Relaxed structures from a DFT study of gaseous CdBr2; name: cadmium dibromide

They can include metastable forms and fragments. An ion may have rearranged or come apart. Learned potentials proposed many of the starting structures.

The neutral form of CdBr2 (2 Br and 1 Cd atoms, singlet), relaxed in ωB97X-D3(BJ):
3
pbc="F F F"
Cd 0 0 0
Br -2.033 0.449 1.176
Br 2.033 -0.449 -1.175

The cation of CdBr2 (2 Br and 1 Cd atoms, charge +1, doublet), relaxed in ωB97X-D3(BJ):
3
pbc="F F F"
Cd -0.067 0.015 0.037
Br -2.051 0.456 1.212
Br 2.118 -0.471 -1.25

The anion of CdBr2 (2 Br and 1 Cd atoms, charge -1, doublet), relaxed in ωB97X-D3(BJ):
3
pbc="F F F"
Cd -0.333 -0.769 -0.289
Br -1.751 0.802 1.244
Br 2.084 -0.033 -0.954
